Relaxed structures from a DFT study of Al at the Σ5 (310)[001] symmetric tilt grain boundary in bcc Mo

They can include metastable forms and reference structures, such as a clean host or a free molecule. Learned potentials proposed many of the starting structures, and made any amorphous part.

A slab (AlMo129), relaxed in r2SCAN with the first 15 atoms held:
130
Lattice="7.8769 4.9818 0 -7.8769 4.9818 0 0 0 37.72" pbc="T T F"
Mo -1.161 1.522 17.173
Mo 1.989 1.522 17.173
Mo -2.737 6.504 17.173
Mo 0.414 6.504 17.173
Mo 3.565 6.504 17.173
Mo -4.721 4.457 18.357
Mo -1.57 4.457 18.357
Mo 1.581 4.457 18.357
Mo 4.732 4.457 18.357
Mo 0.005 9.439 18.357
Mo -1.973 1.498 19.564
Mo 1.178 1.498 19.564
Mo -3.548 6.48 19.564
Mo -0.397 6.48 19.564
Mo 2.754 6.48 19.564
Al 1.899 8.489 6.394
Mo -2.893 3.436 6.504
Mo 0.312 3.383 6.487
Mo 3.487 3.385 6.488
Mo -1.191 8.415 6.5
Mo 1.897 1.524 7.266
Mo -1.261 1.586 7.291
Mo 0.305 6.503 7.335
Mo 3.485 6.499 7.336
Mo -2.823 6.568 7.291
Mo -1.258 4.499 8.238
Mo 1.897 4.482 8.233
Mo 5.051 4.498 8.239
Mo -4.386 4.522 8.287
Mo 0.3 9.505 8.287
Mo 1.899 7.484 9.233
Mo -2.833 2.478 9.296
Mo 0.322 2.502 9.282
Mo 3.473 2.503 9.283
Mo -1.246 7.459 9.296
Mo -5.979 5.484 10.271
Mo -2.825 5.48 10.267
Mo 0.316 5.483 10.272
Mo 3.481 5.482 10.274
Mo 6.622 5.48 10.266
Mo -4.403 3.502 11.273
Mo -1.251 3.503 11.264
Mo 1.901 3.502 11.269
Mo 5.052 3.502 11.264
Mo 0.326 8.482 11.274
Mo 1.895 6.497 12.246
Mo 0.319 1.512 12.261
Mo -4.407 6.494 12.262
Mo -1.251 6.492 12.274
Mo 5.039 6.491 12.274
Mo -5.982 4.499 13.262
Mo -2.833 4.501 13.256
Mo 0.32 4.498 13.263
Mo 3.47 4.498 13.264
Mo 6.623 4.503 13.256
Mo -1.253 2.517 14.249
Mo -2.829 7.498 14.248
Mo 0.323 7.495 14.248
Mo 3.472 7.496 14.248
Mo 1.898 2.514 14.251
Mo 0.328 0.508 15.246
Mo -4.397 5.489 15.246
Mo 1.904 5.49 15.245
Mo -1.246 5.49 15.254
Mo 5.053 5.489 15.254
Mo -2.84 3.519 16.249
Mo 0.311 3.518 16.248
Mo 3.462 3.518 16.25
Mo -1.264 8.501 16.249
Mo 1.886 8.5 16.251
Mo -3.458 3.493 20.466
Mo -0.307 3.492 20.466
Mo 2.844 3.491 20.466
Mo -1.882 8.474 20.466
Mo 1.269 8.474 20.466
Mo -0.321 0.478 21.473
Mo -5.047 5.46 21.474
Mo -1.896 5.46 21.474
Mo 1.255 5.46 21.472
Mo 4.405 5.461 21.473
Mo -1.89 2.491 22.485
Mo 1.26 2.491 22.485
Mo -3.466 7.473 22.485
Mo -0.315 7.473 22.485
Mo 2.836 7.473 22.485
Mo -6.613 4.476 23.46
Mo -3.462 4.476 23.46
Mo -0.311 4.475 23.461
Mo 2.84 4.476 23.46
Mo 5.99 4.476 23.46
Mo -0.312 1.485 24.459
Mo -5.038 6.467 24.459
Mo -1.888 6.467 24.459
Mo 1.263 6.466 24.458
Mo 4.414 6.466 24.459
Mo -5.046 3.482 25.462
Mo -1.895 3.482 25.461
Mo 1.256 3.482 25.462
Mo 4.406 3.482 25.462
Mo -0.32 8.464 25.462
Mo -6.621 5.467 26.451
Mo -3.47 5.467 26.451
Mo -0.319 5.467 26.451
Mo 2.832 5.467 26.451
Mo 5.982 5.467 26.451
Mo -3.466 2.467 27.461
Mo -0.315 2.467 27.461
Mo 2.836 2.467 27.461
Mo -1.89 7.449 27.461
Mo 1.261 7.449 27.461
Mo -5.041 4.462 28.429
Mo -1.89 4.462 28.429
Mo 1.261 4.462 28.429
Mo 4.412 4.462 28.429
Mo -0.315 9.444 28.429
Mo -1.891 1.487 29.475
Mo 1.26 1.487 29.475
Mo -3.466 6.468 29.475
Mo -0.315 6.468 29.475
Mo 2.835 6.468 29.475
Mo -3.471 3.534 30.436
Mo -0.32 3.534 30.436
Mo 2.83 3.534 30.437
Mo -1.896 8.516 30.437
Mo 1.255 8.516 30.437
Mo -0.316 0.389 31.227
Mo -5.042 5.371 31.227
Mo -1.891 5.371 31.227
Mo 1.259 5.371 31.227
Mo 4.41 5.371 31.227

A slab (AlMo130), relaxed in r2SCAN with the first 15 atoms held:
131
Lattice="7.8769 4.9818 0 -7.8769 4.9818 0 0 0 37.72" pbc="T T F"
Mo -1.161 1.522 17.173
Mo 1.989 1.522 17.173
Mo -2.737 6.504 17.173
Mo 0.414 6.504 17.173
Mo 3.565 6.504 17.173
Mo -4.721 4.457 18.357
Mo -1.57 4.457 18.357
Mo 1.581 4.457 18.357
Mo 4.732 4.457 18.357
Mo 0.005 9.439 18.357
Mo -1.973 1.498 19.564
Mo 1.178 1.498 19.564
Mo -3.548 6.48 19.564
Mo -0.397 6.48 19.564
Mo 2.754 6.48 19.564
Mo -2.825 3.412 6.493
Mo 0.325 3.412 6.493
Mo 3.476 3.412 6.493
Mo -1.25 8.394 6.493
Mo 1.901 8.394 6.493
Mo -1.253 1.575 7.282
Mo 1.898 1.575 7.282
Mo -2.829 6.557 7.282
Mo 0.322 6.557 7.282
Mo 3.473 6.557 7.282
Mo -4.405 4.509 8.246
Mo -1.254 4.509 8.246
Mo 1.896 4.509 8.246
Mo 5.047 4.509 8.246
Mo 0.321 9.491 8.246
Mo -2.827 2.502 9.29
Mo 0.324 2.502 9.29
Mo 3.475 2.502 9.29
Mo -1.251 7.484 9.29
Mo 1.9 7.484 9.29
Mo -5.979 5.49 10.257
Mo -2.828 5.49 10.257
Mo 0.323 5.49 10.257
Mo 3.474 5.49 10.257
Mo 6.625 5.49 10.257
Mo -4.401 3.508 11.271
Mo -1.25 3.508 11.271
Mo 1.901 3.508 11.271
Mo 5.052 3.508 11.27
Mo 0.326 8.49 11.27
Mo 0.319 1.518 12.265
Mo -4.407 6.5 12.265
Mo -1.256 6.5 12.265
Mo 1.895 6.5 12.265
Mo 5.045 6.5 12.265
Mo -5.982 4.508 13.257
Mo -2.832 4.508 13.257
Mo 0.319 4.508 13.257
Mo 3.47 4.508 13.257
Mo 6.621 4.508 13.257
Mo -1.253 2.521 14.249
Mo 1.898 2.521 14.249
Mo -2.829 7.503 14.249
Mo 0.322 7.503 14.249
Mo 3.473 7.503 14.249
Mo 0.327 0.512 15.246
Mo -4.399 5.494 15.247
Mo -1.248 5.494 15.247
Mo 1.903 5.494 15.247
Mo 5.054 5.494 15.247
Mo -2.841 3.521 16.249
Mo 0.31 3.521 16.249
Mo 3.46 3.521 16.249
Mo -1.266 8.502 16.249
Mo 1.885 8.502 16.249
Mo -3.456 3.493 20.468
Mo -0.305 3.493 20.467
Mo 2.846 3.493 20.467
Mo -1.88 8.475 20.469
Mo 1.271 8.474 20.468
Mo -0.318 0.479 21.474
Mo -5.045 5.461 21.474
Mo -1.894 5.461 21.474
Mo 1.258 5.462 21.476
Mo 4.408 5.461 21.474
Mo -1.887 2.491 22.483
Mo 1.265 2.492 22.485
Mo -3.461 7.473 22.483
Mo -0.31 7.473 22.485
Mo 2.839 7.473 22.485
Mo -6.608 4.476 23.462
Mo -3.457 4.477 23.462
Mo -0.306 4.476 23.462
Mo 2.844 4.475 23.462
Mo 5.995 4.477 23.463
Mo -0.305 1.482 24.456
Mo -5.035 6.465 24.457
Mo -1.883 6.468 24.458
Mo 1.269 6.468 24.465
Mo 4.42 6.468 24.458
Mo -5.039 3.484 25.465
Mo -1.886 3.482 25.455
Mo 1.262 3.482 25.463
Mo 4.41 3.482 25.456
Mo -0.314 8.465 25.465
Mo -6.613 5.469 26.461
Mo -3.463 5.472 26.454
Mo -0.31 5.473 26.457
Mo 2.836 5.473 26.457
Mo 5.99 5.473 26.455
Mo -3.467 2.47 27.453
Mo -0.311 2.477 27.454
Mo 2.848 2.478 27.455
Mo -1.873 7.452 27.453
Mo 1.269 7.451 27.476
Mo -5.028 4.453 28.44
Mo -1.883 4.466 28.414
Mo 1.269 4.467 28.431
Mo 4.42 4.467 28.414
Mo -0.31 9.434 28.44
Mo -1.888 1.485 29.462
Mo 1.27 1.471 29.469
Mo -3.452 6.467 29.462
Mo -0.306 6.47 29.5
Mo 2.842 6.47 29.501
Mo -3.451 3.524 30.41
Mo -0.348 3.52 30.432
Mo 2.877 3.521 30.433
Mo -1.898 8.505 30.41
Mo 1.265 8.524 30.45
Mo -1.94 5.399 31.229
Mo 4.479 5.398 31.229
Mo -0.292 0.456 31.267
Mo 1.269 5.317 31.264
Mo -5.05 5.439 31.267
Al 1.267 2.449 32.245

A slab (AlMo129), relaxed in r2SCAN with the first 15 atoms held:
130
Lattice="7.8769 4.9818 0 -7.8769 4.9818 0 0 0 37.72" pbc="T T F"
Mo -1.161 1.522 17.173
Mo 1.989 1.522 17.173
Mo -2.737 6.504 17.173
Mo 0.414 6.504 17.173
Mo 3.565 6.504 17.173
Mo -4.721 4.457 18.357
Mo -1.57 4.457 18.357
Mo 1.581 4.457 18.357
Mo 4.732 4.457 18.357
Mo 0.005 9.439 18.357
Mo -1.973 1.498 19.564
Mo 1.178 1.498 19.564
Mo -3.548 6.48 19.564
Mo -0.397 6.48 19.564
Mo 2.754 6.48 19.564
Mo 0.367 3.387 6.477
Mo 3.433 3.389 6.478
Mo -2.8 3.492 6.521
Mo -1.278 8.474 6.519
Mo -1.217 1.588 7.307
Mo 1.899 1.574 7.286
Mo -2.864 6.569 7.306
Mo 0.239 6.543 7.386
Mo 3.557 6.54 7.386
Mo -1.264 4.522 8.238
Mo 1.897 4.516 8.229
Mo 5.058 4.521 8.238
Mo -4.393 4.514 8.271
Mo 0.31 9.497 8.271
Mo 1.899 7.501 9.222
Mo -2.839 2.489 9.295
Mo 0.328 2.517 9.292
Mo 3.47 2.517 9.293
Mo -1.239 7.47 9.295
Mo -5.977 5.485 10.251
Mo -2.834 5.49 10.258
Mo 0.326 5.504 10.292
Mo 3.473 5.504 10.293
Mo 6.633 5.489 10.257
Mo -4.408 3.509 11.272
Mo -1.252 3.513 11.265
Mo 1.901 3.512 11.267
Mo 5.055 3.513 11.265
Mo 0.333 8.491 11.273
Mo 1.895 6.501 12.247
Mo 0.322 1.52 12.263
Mo -4.41 6.503 12.263
Mo -1.253 6.503 12.275
Mo 5.042 6.502 12.275
Mo -5.983 4.509 13.26
Mo -2.832 4.513 13.253
Mo 0.319 4.505 13.263
Mo 3.47 4.505 13.263
Mo 6.62 4.514 13.253
Mo -1.251 2.524 14.25
Mo 1.898 2.52 14.249
Mo -2.832 7.505 14.248
Mo 0.319 7.502 14.246
Mo 3.475 7.503 14.246
Mo 0.328 0.513 15.247
Mo -4.397 5.495 15.247
Mo 1.903 5.497 15.245
Mo -1.246 5.495 15.253
Mo 5.053 5.494 15.253
Mo -2.841 3.522 16.246
Mo 0.31 3.522 16.248
Mo 3.461 3.522 16.248
Mo -1.263 8.504 16.246
Mo 1.886 8.504 16.25
Mo -3.456 3.495 20.467
Mo -0.305 3.494 20.469
Mo 2.846 3.493 20.467
Mo -1.88 8.475 20.468
Mo 1.27 8.476 20.467
Mo -0.319 0.481 21.474
Mo -5.044 5.464 21.477
Mo -1.894 5.463 21.475
Mo 1.257 5.463 21.473
Mo 4.407 5.463 21.473
Mo -1.887 2.494 22.483
Mo 1.264 2.494 22.485
Mo -3.463 7.476 22.484
Mo -0.312 7.475 22.483
Mo 2.84 7.476 22.485
Mo -6.608 4.479 23.462
Mo -3.459 4.478 23.462
Mo -0.307 4.48 23.463
Mo 2.844 4.479 23.462
Mo 5.994 4.48 23.462
Mo -0.309 1.49 24.458
Mo -5.034 6.472 24.465
Mo -1.882 6.472 24.458
Mo 1.27 6.468 24.456
Mo 4.417 6.468 24.457
Mo -5.041 3.486 25.463
Mo -1.893 3.487 25.455
Mo 1.261 3.488 25.464
Mo 4.412 3.488 25.464
Mo -0.312 8.468 25.455
Mo -6.613 5.478 26.457
Mo -3.467 5.478 26.457
Mo -0.313 5.478 26.454
Mo 2.837 5.473 26.46
Mo 5.988 5.477 26.453
Mo -3.456 2.483 27.455
Mo -0.3 2.475 27.453
Mo 2.842 2.474 27.476
Mo -1.893 7.457 27.452
Mo 1.263 7.464 27.454
Mo -5.034 4.473 28.431
Mo -1.884 4.473 28.413
Mo 1.263 4.458 28.44
Mo 4.423 4.459 28.44
Mo -0.309 9.454 28.414
Mo -1.878 1.491 29.462
Mo 1.267 1.494 29.5
Mo -3.461 6.476 29.501
Mo -0.315 6.472 29.462
Mo 2.843 6.459 29.469
Mo -3.426 3.527 30.433
Mo -0.324 3.53 30.41
Mo -1.878 8.513 30.41
Mo 1.225 8.508 30.432
Mo 2.838 3.549 30.45
Mo -0.368 0.424 31.229
Mo -1.823 5.405 31.229
Mo -5.035 5.322 31.264
Mo 1.282 5.444 31.267
Mo 4.4 5.445 31.267
Al 2.84 7.437 32.245
